Relaxed crystal structures

Ba6RhAu3 (P21/c), relaxed in r2SCAN:
{"group": "P2_1/c", "cell": {"a": 7.927, "b": 8.614, "c": 13.699, "beta": 121.97}, "sites": [["Ba", "4e", 0.0893, 0.0559, 0.2412], ["Ba", "4e", 0.2473, 0.6941, 0.0797], ["Ba", "4e", 0.3723, 0.1718, 0.0628], ["Rh", "2a", 0, 0, 0], ["Au", "2d", 0.5, 0, 0.5], ["Au", "4e", 0.3133, 0.1056, 0.7678]]}

CaRhAu (Imma), relaxed in r2SCAN:
{"group": "Imma", "cell": {"a": 5.415, "b": 5.561, "c": 7.647}, "sites": [["Ca", "4e", 0, 0.25, 0.6172], ["Rh", "4c", 0.25, 0.25, 0.25], ["Au", "4a", 0, 0, 0]]}

RhAuBe2 (Fm-3m), relaxed in r2SCAN:
{"group": "Fm-3m", "cell": {"a": 5.673}, "sites": [["Rh", "4a", 0, 0, 0], ["Au", "4b", 0.5, 0.5, 0.5], ["Be", "8c", 0.25, 0.25, 0.25]]}

Y3Rh2Au3 (P-62m), relaxed in r2SCAN:
{"group": "P-62m", "cell": {"a": 7.204, "c": 3.678}, "sites": [["Y", "3f", 0.4025, 0, 0], ["Rh", "2d", "1/3", "2/3", 0.5], ["Au", "3g", 0.7685, 0, 0.5]]}

La4Rh3Au (Pmm2), relaxed in r2SCAN:
{"group": "Pmm2", "cell": {"a": 3.997, "b": 4.561, "c": 10.78}, "sites": [["La", "1a", 0, 0, 0], ["La", "1b", 0, 0.5, 0.2957], ["La", "1c", 0.5, 0, 0.5027], ["La", "1d", 0.5, 0.5, 0.7686], ["Rh", "1a", 0, 0, 0.7444], ["Rh", "1b", 0, 0.5, 0.5523], ["Rh", "1c", 0.5, 0, 0.2388], ["Au", "1d", 0.5, 0.5, 0.066]]}
